Relaxed crystal structures

Ca2PdWO6 (P21/c), relaxed in r2SCAN:
{"group": "P2_1/n", "cell": {"a": 5.447, "b": 5.736, "c": 7.812, "beta": 91.08}, "sites": [["Ca", "4e", 0.5185, 0.0631, 0.7456], ["Pd", "2a", 0, 0, 0], ["W", "2d", 0, 0, 0.5], ["O", "4e", 0.8886, 0.0451, 0.2676], ["O", "4e", 0.2125, 0.6797, 0.0485], ["O", "4e", 0.3274, 0.221, 0.064]]}

Ca2CuTaO6 (P21/c), relaxed in r2SCAN:
{"group": "P2_1/n", "cell": {"a": 5.397, "b": 5.514, "c": 7.68, "beta": 90.36}, "sites": [["Ca", "4e", 0.5112, 0.0485, 0.748], ["Cu", "2a", 0, 0, 0], ["Ta", "2d", 0, 0, 0.5], ["O", "4e", 0.9138, 0.0241, 0.2503], ["O", "4e", 0.2053, 0.7048, 0.0432], ["O", "4e", 0.2966, 0.2082, 0.0463]]}

Ca2TaWO6 (P21/c), relaxed in r2SCAN:
{"group": "P2_1/n", "cell": {"a": 5.47, "b": 5.655, "c": 7.847, "beta": 90.22}, "sites": [["Ca", "4e", 0.5104, 0.0512, 0.7483], ["W", "2a", 0, 0, 0], ["Ta", "2d", 0, 0, 0.5], ["O", "4e", 0.91, 0.0319, 0.2548], ["O", "4e", 0.2034, 0.6954, 0.0437], ["O", "4e", 0.3068, 0.2089, 0.0499]]}

Ca2TiReO6 (P-1), relaxed in r2SCAN:
{"group": "P-1", "cell": {"a": 5.922, "b": 5.295, "c": 7.382, "alpha": 90.45, "beta": 90.05, "gamma": 73.77}, "sites": [["Ca", "2i", 0.1264, 0.5015, 0.2616], ["Ca", "2i", 0.6152, 0.5298, 0.2446], ["Re", "2i", 0.2229, 0.0013, -0.0012], ["Ti", "2i", 0.254, -0.0212, 0.5057], ["O", "2i", 0.2726, 0.8705, 0.2531], ["O", "2i", 0.7947, 0.8605, 0.2546], ["O", "2i", 0.9249, 0.292, 0.0562], ["O", "2i", 0.4412, 0.2431, 0.0514], ["O", "2i", 0.93, 0.2547, 0.4433], ["O", "2i", 0.4426, 0.2503, 0.4471]]}
